Relaxed structures from a DFT study of cyclo[C(CH(CH3)2)CHCHC(CH2)CHCH] adsorbed on Ru(0001)

They can include metastable forms and reference structures, such as a clean host or a free molecule. Learned potentials proposed many of the starting structures, and made any amorphous part.

A slab (C10H13Ru100), relaxed in rev-vdW-DF2 with the first 50 atoms held:
123
Lattice="13.5531 0 0 -6.7765 11.7373 0 0 0 25" pbc="T T F"
Ru 0 1.565 6
Ru 2.711 1.565 6
Ru 5.421 1.565 6
Ru 8.132 1.565 6
Ru 10.842 1.565 6
Ru -1.355 3.912 6
Ru 1.355 3.912 6
Ru 4.066 3.912 6
Ru 6.777 3.912 6
Ru 9.487 3.912 6
Ru -2.711 6.26 6
Ru 0 6.26 6
Ru 2.711 6.26 6
Ru 5.421 6.26 6
Ru 8.132 6.26 6
Ru -4.066 8.607 6
Ru -1.355 8.607 6
Ru 1.355 8.607 6
Ru 4.066 8.607 6
Ru 6.776 8.607 6
Ru -5.421 10.955 6
Ru -2.711 10.955 6
Ru 0 10.955 6
Ru 2.711 10.955 6
Ru 5.421 10.955 6
Ru 1.355 0.782 8.138
Ru 4.066 0.782 8.138
Ru 6.777 0.782 8.138
Ru 9.487 0.782 8.138
Ru 12.198 0.782 8.138
Ru 0 3.13 8.138
Ru 2.711 3.13 8.138
Ru 5.421 3.13 8.138
Ru 8.132 3.13 8.138
Ru 10.843 3.13 8.138
Ru -1.355 5.477 8.138
Ru 1.355 5.477 8.138
Ru 4.066 5.477 8.138
Ru 6.777 5.477 8.138
Ru 9.487 5.477 8.138
Ru -2.711 7.825 8.138
Ru 0 7.825 8.138
Ru 2.711 7.825 8.138
Ru 5.421 7.825 8.138
Ru 8.132 7.825 8.138
Ru -4.066 10.172 8.138
Ru -1.355 10.172 8.138
Ru 1.355 10.172 8.138
Ru 4.066 10.172 8.138
Ru 6.777 10.172 8.138
Ru -5.427 10.953 10.246
Ru -0.01 1.568 10.269
Ru 2.713 1.562 10.271
Ru 5.418 1.562 10.28
Ru 8.133 1.564 10.28
Ru 10.838 1.567 10.283
Ru -1.356 3.917 10.274
Ru 1.355 3.918 10.27
Ru 4.067 3.915 10.275
Ru 6.778 3.915 10.281
Ru 9.489 3.912 10.273
Ru -2.707 6.259 10.276
Ru 0.002 6.262 10.273
Ru 2.71 6.265 10.271
Ru 5.42 6.259 10.278
Ru 8.131 6.257 10.281
Ru -4.07 8.599 10.271
Ru -1.352 8.607 10.27
Ru 1.359 8.604 10.274
Ru 4.063 8.609 10.272
Ru 6.781 8.608 10.278
Ru -2.712 10.957 10.275
Ru 0.001 10.957 10.274
Ru 2.714 10.952 10.281
Ru 5.423 10.956 10.279
Ru 1.342 0.829 12.346
Ru 6.799 0.78 12.336
Ru 9.484 0.777 12.344
Ru 5.43 3.149 12.335
Ru 8.136 3.13 12.34
Ru 10.848 3.131 12.34
Ru -0.014 3.176 12.326
Ru 2.71 3.178 12.324
Ru -1.352 5.48 12.342
Ru 1.362 5.477 12.342
Ru 4.064 5.472 12.339
Ru 6.775 5.467 12.339
Ru 9.49 5.482 12.34
Ru -2.683 7.795 12.329
Ru 0 7.829 12.344
Ru 2.702 7.824 12.341
Ru 5.399 7.807 12.341
Ru 8.149 7.772 12.343
Ru -4.04 10.143 12.348
Ru -1.313 10.146 12.327
Ru 1.357 10.172 12.343
Ru 4.032 10.17 12.339
Ru 4.093 0.795 12.399
Ru 12.156 0.816 12.351
Ru 6.755 10.153 12.402
C 0.165 0.018 14.393
C 2.671 0.001 14.49
C 1.418 0.736 14.479
H 5.666 7.758 14.479
C -5.44 9.61 14.481
C -4.161 10.286 14.491
C 3.934 0.697 14.586
C 6.856 10.314 14.56
H 12.813 0.592 14.663
H 8.123 8.55 14.77
H 1.413 1.749 14.893
H -3.304 9.746 14.908
H 4.753 10.153 14.902
H 4.771 0.114 14.985
H 3.888 1.716 14.987
C 5.684 9.781 15.387
C 5.602 8.263 15.474
H 4.648 7.949 15.918
H 6.422 7.838 16.075
C 5.74 10.367 16.81
H 5.707 11.465 16.803
H 6.667 10.055 17.318
H 4.887 10.007 17.405

A slab (C10H13Ru100), relaxed in rev-vdW-DF2 with the first 50 atoms held:
123
Lattice="13.5531 0 0 -6.7765 11.7373 0 0 0 25" pbc="T T F"
Ru 0 1.565 6
Ru 2.711 1.565 6
Ru 5.421 1.565 6
Ru 8.132 1.565 6
Ru 10.842 1.565 6
Ru -1.355 3.912 6
Ru 1.355 3.912 6
Ru 4.066 3.912 6
Ru 6.777 3.912 6
Ru 9.487 3.912 6
Ru -2.711 6.26 6
Ru 0 6.26 6
Ru 2.711 6.26 6
Ru 5.421 6.26 6
Ru 8.132 6.26 6
Ru -4.066 8.607 6
Ru -1.355 8.607 6
Ru 1.355 8.607 6
Ru 4.066 8.607 6
Ru 6.776 8.607 6
Ru -5.421 10.955 6
Ru -2.711 10.955 6
Ru 0 10.955 6
Ru 2.711 10.955 6
Ru 5.421 10.955 6
Ru 1.355 0.782 8.138
Ru 4.066 0.782 8.138
Ru 6.777 0.782 8.138
Ru 9.487 0.782 8.138
Ru 12.198 0.782 8.138
Ru 0 3.13 8.138
Ru 2.711 3.13 8.138
Ru 5.421 3.13 8.138
Ru 8.132 3.13 8.138
Ru 10.843 3.13 8.138
Ru -1.355 5.477 8.138
Ru 1.355 5.477 8.138
Ru 4.066 5.477 8.138
Ru 6.777 5.477 8.138
Ru 9.487 5.477 8.138
Ru -2.711 7.825 8.138
Ru 0 7.825 8.138
Ru 2.711 7.825 8.138
Ru 5.421 7.825 8.138
Ru 8.132 7.825 8.138
Ru -4.066 10.172 8.138
Ru -1.355 10.172 8.138
Ru 1.355 10.172 8.138
Ru 4.066 10.172 8.138
Ru 6.777 10.172 8.138
Ru 0.002 1.563 10.247
Ru 2.706 1.567 10.278
Ru 5.416 1.561 10.282
Ru 8.129 1.567 10.274
Ru 10.842 1.567 10.275
Ru -1.358 3.911 10.272
Ru 1.364 3.915 10.268
Ru 4.068 3.913 10.284
Ru 6.773 3.911 10.28
Ru 9.489 3.91 10.28
Ru -2.714 6.263 10.275
Ru -0.003 6.265 10.27
Ru 2.709 6.264 10.275
Ru 5.418 6.26 10.273
Ru 8.129 6.264 10.28
Ru -4.065 8.606 10.279
Ru -1.355 8.612 10.271
Ru 1.353 8.61 10.273
Ru 4.062 8.607 10.275
Ru 6.777 8.605 10.282
Ru 5.425 10.947 10.271
Ru -5.426 10.955 10.278
Ru -2.711 10.957 10.271
Ru -0.004 10.951 10.275
Ru 2.704 10.956 10.271
Ru 4.101 0.779 12.339
Ru 6.776 0.782 12.344
Ru 9.445 0.76 12.328
Ru 12.171 0.753 12.348
Ru 5.426 3.123 12.344
Ru 8.109 3.129 12.336
Ru 0.014 3.177 12.346
Ru -1.359 5.524 12.325
Ru 1.368 5.523 12.326
Ru 4.059 5.478 12.34
Ru 6.773 5.479 12.339
Ru 9.477 5.497 12.336
Ru -2.706 7.82 12.34
Ru -0.005 7.824 12.343
Ru 2.71 7.827 12.341
Ru 5.419 7.83 12.34
Ru 8.135 7.815 12.34
Ru 4.039 10.144 12.328
Ru 6.763 10.12 12.344
Ru -4.044 10.152 12.341
Ru -1.348 10.172 12.34
Ru 1.355 10.175 12.343
Ru 1.377 0.763 12.404
Ru 10.816 3.143 12.398
Ru 2.751 3.161 12.352
C 1.193 2.365 14.394
C 0.022 0.218 14.482
C 12.295 0.894 14.492
C -1.314 2.346 14.489
C -0.061 3.081 14.479
H -4.303 10.105 14.483
C 1.279 0.923 14.562
C 10.977 3.042 14.586
H 2.097 2.938 14.663
H 6.789 10.895 14.772
H 11.44 0.354 14.908
H 3.382 0.763 14.904
H -0.056 4.095 14.892
H 10.139 2.459 14.984
H 11.023 4.061 14.986
C 2.452 0.391 15.389
C -4.242 10.611 15.477
H -3.289 10.299 15.924
H -5.063 10.185 16.077
C 2.394 0.978 16.812
H 2.427 2.076 16.804
H 1.467 0.666 17.319
H 3.246 0.618 17.408

A slab (C10H13Ru100), relaxed in rev-vdW-DF2 with the first 50 atoms held:
123
Lattice="13.5531 0 0 -6.7765 11.7373 0 0 0 25" pbc="T T F"
Ru 0 1.565 6
Ru 2.711 1.565 6
Ru 5.421 1.565 6
Ru 8.132 1.565 6
Ru 10.842 1.565 6
Ru -1.355 3.912 6
Ru 1.355 3.912 6
Ru 4.066 3.912 6
Ru 6.777 3.912 6
Ru 9.487 3.912 6
Ru -2.711 6.26 6
Ru 0 6.26 6
Ru 2.711 6.26 6
Ru 5.421 6.26 6
Ru 8.132 6.26 6
Ru -4.066 8.607 6
Ru -1.355 8.607 6
Ru 1.355 8.607 6
Ru 4.066 8.607 6
Ru 6.776 8.607 6
Ru -5.421 10.955 6
Ru -2.711 10.955 6
Ru 0 10.955 6
Ru 2.711 10.955 6
Ru 5.421 10.955 6
Ru 1.355 0.782 8.138
Ru 4.066 0.782 8.138
Ru 6.777 0.782 8.138
Ru 9.487 0.782 8.138
Ru 12.198 0.782 8.138
Ru 0 3.13 8.138
Ru 2.711 3.13 8.138
Ru 5.421 3.13 8.138
Ru 8.132 3.13 8.138
Ru 10.843 3.13 8.138
Ru -1.355 5.477 8.138
Ru 1.355 5.477 8.138
Ru 4.066 5.477 8.138
Ru 6.777 5.477 8.138
Ru 9.487 5.477 8.138
Ru -2.711 7.825 8.138
Ru 0 7.825 8.138
Ru 2.711 7.825 8.138
Ru 5.421 7.825 8.138
Ru 8.132 7.825 8.138
Ru -4.066 10.172 8.138
Ru -1.355 10.172 8.138
Ru 1.355 10.172 8.138
Ru 4.066 10.172 8.138
Ru 6.777 10.172 8.138
Ru -0.007 1.563 10.249
Ru 2.708 1.567 10.273
Ru 5.423 1.565 10.275
Ru 8.13 1.565 10.279
Ru 10.846 1.567 10.282
Ru -1.366 3.914 10.271
Ru 1.356 3.91 10.273
Ru 4.062 3.91 10.279
Ru 6.779 3.912 10.281
Ru 9.484 3.914 10.281
Ru -2.711 6.266 10.274
Ru 0 6.265 10.269
Ru 2.712 6.263 10.275
Ru 5.422 6.264 10.281
Ru 8.133 6.261 10.272
Ru -4.061 8.607 10.275
Ru -1.353 8.609 10.273
Ru 1.355 8.614 10.272
Ru 4.065 8.607 10.279
Ru 6.776 8.606 10.281
Ru -5.425 10.946 10.27
Ru -2.708 10.955 10.268
Ru 0.004 10.952 10.271
Ru 2.707 10.954 10.278
Ru 5.425 10.959 10.281
Ru 4.108 0.757 12.325
Ru 6.769 0.783 12.34
Ru 9.454 0.784 12.347
Ru 5.445 3.129 12.335
Ru 8.124 3.134 12.339
Ru -0.011 3.174 12.35
Ru 10.804 3.173 12.346
Ru -1.369 5.521 12.327
Ru 1.352 5.526 12.324
Ru 4.077 5.497 12.334
Ru 6.781 5.479 12.339
Ru 9.492 5.477 12.34
Ru -2.706 7.827 12.341
Ru 0.006 7.824 12.342
Ru 2.708 7.818 12.339
Ru 5.42 7.817 12.338
Ru 8.134 7.83 12.34
Ru -4.033 10.139 12.328
Ru 4.05 10.145 12.346
Ru 6.796 10.121 12.345
Ru -1.354 10.177 12.343
Ru 1.341 10.165 12.337
Ru 1.387 0.75 12.35
Ru 12.17 0.767 12.409
Ru 2.741 3.147 12.397
C 0.081 0.205 14.43
C -1.139 2.322 14.43
H 9.397 0.604 14.515
C 1.344 0.906 14.486
C 1.372 2.358 14.49
C 0.102 3.062 14.485
H 3.873 10.184 14.52
C 12.348 0.874 14.564
C 2.618 3.077 14.588
H 11.518 2.892 14.711
H 6.901 10.88 14.71
H 2.209 0.377 14.896
H 0.077 4.076 14.894
H 3.47 2.511 14.982
H 2.555 4.097 14.982
C 11.311 0.276 15.531
C 9.923 0.907 15.457
H 9.911 2.002 15.512
H 5.332 9.939 15.531
C 4.389 10.495 15.464
H 9.285 0.52 16.266
H 3.728 10.14 16.27
H 11.718 0.514 16.538

A slab (C10H13Ru100), relaxed in rev-vdW-DF2 with the first 50 atoms held:
123
Lattice="13.5531 0 0 -6.7765 11.7373 0 0 0 25" pbc="T T F"
Ru 0 1.565 6
Ru 2.711 1.565 6
Ru 5.421 1.565 6
Ru 8.132 1.565 6
Ru 10.842 1.565 6
Ru -1.355 3.912 6
Ru 1.355 3.912 6
Ru 4.066 3.912 6
Ru 6.777 3.912 6
Ru 9.487 3.912 6
Ru -2.711 6.26 6
Ru 0 6.26 6
Ru 2.711 6.26 6
Ru 5.421 6.26 6
Ru 8.132 6.26 6
Ru -4.066 8.607 6
Ru -1.355 8.607 6
Ru 1.355 8.607 6
Ru 4.066 8.607 6
Ru 6.776 8.607 6
Ru -5.421 10.955 6
Ru -2.711 10.955 6
Ru 0 10.955 6
Ru 2.711 10.955 6
Ru 5.421 10.955 6
Ru 1.355 0.782 8.138
Ru 4.066 0.782 8.138
Ru 6.777 0.782 8.138
Ru 9.487 0.782 8.138
Ru 12.198 0.782 8.138
Ru 0 3.13 8.138
Ru 2.711 3.13 8.138
Ru 5.421 3.13 8.138
Ru 8.132 3.13 8.138
Ru 10.843 3.13 8.138
Ru -1.355 5.477 8.138
Ru 1.355 5.477 8.138
Ru 4.066 5.477 8.138
Ru 6.777 5.477 8.138
Ru 9.487 5.477 8.138
Ru -2.711 7.825 8.138
Ru 0 7.825 8.138
Ru 2.711 7.825 8.138
Ru 5.421 7.825 8.138
Ru 8.132 7.825 8.138
Ru -4.066 10.172 8.138
Ru -1.355 10.172 8.138
Ru 1.355 10.172 8.138
Ru 4.066 10.172 8.138
Ru 6.777 10.172 8.138
Ru 2.704 6.259 10.246
Ru -0.001 1.571 10.281
Ru 2.71 1.562 10.283
Ru 5.425 1.564 10.275
Ru 8.134 1.566 10.273
Ru 10.841 1.571 10.275
Ru -1.357 3.912 10.272
Ru 1.358 3.916 10.278
Ru 4.063 3.904 10.268
Ru 6.779 3.912 10.269
Ru 9.49 3.91 10.271
Ru -2.714 6.261 10.278
Ru 0.001 6.264 10.279
Ru 5.419 6.264 10.272
Ru 8.134 6.26 10.275
Ru -4.063 8.608 10.281
Ru -1.36 8.609 10.281
Ru 1.345 8.608 10.272
Ru 4.067 8.606 10.275
Ru 6.772 8.606 10.28
Ru -5.422 10.958 10.28
Ru -2.711 10.958 10.273
Ru 0 10.96 10.275
Ru 2.712 10.961 10.27
Ru 5.423 10.956 10.274
Ru 1.348 0.783 12.343
Ru 4.07 0.787 12.341
Ru 6.781 0.783 12.342
Ru 9.492 0.782 12.343
Ru 12.2 0.783 12.343
Ru -0.021 3.104 12.339
Ru 5.456 3.095 12.327
Ru 8.133 3.135 12.343
Ru 10.838 3.123 12.341
Ru 4.099 5.441 12.346
Ru -1.382 5.47 12.341
Ru 6.819 5.454 12.325
Ru 9.482 5.477 12.339
Ru -2.721 7.829 12.339
Ru 8.154 7.822 12.336
Ru -0.042 7.866 12.344
Ru 2.699 7.862 12.349
Ru -4.062 10.174 12.339
Ru -1.35 10.172 12.34
Ru 1.343 10.21 12.328
Ru 4.063 10.221 12.327
Ru 6.787 10.192 12.335
Ru 2.721 3.079 12.351
Ru 1.328 5.468 12.401
Ru 5.446 7.841 12.399
C 2.81 4.831 14.392
C 4.058 5.557 14.479
H -1.292 5.716 14.483
C 1.538 6.919 14.481
C 4.049 7.01 14.49
C 2.764 7.688 14.493
C 1.518 5.478 14.559
C 5.282 7.755 14.587
H 2.854 3.761 14.662
H 0.625 7.458 14.772
H 0.331 3.736 14.908
H 4.933 5.046 14.892
H 2.725 8.7 14.909
H 6.142 7.205 14.986
H 5.197 8.772 14.986
C 0.473 4.73 15.39
C -0.882 5.415 15.478
H -1.628 4.747 15.929
H -0.841 6.342 16.073
H 1.947 3.913 16.804
C 1.013 4.49 16.813
H 1.208 5.451 17.316
H 0.276 3.935 17.411
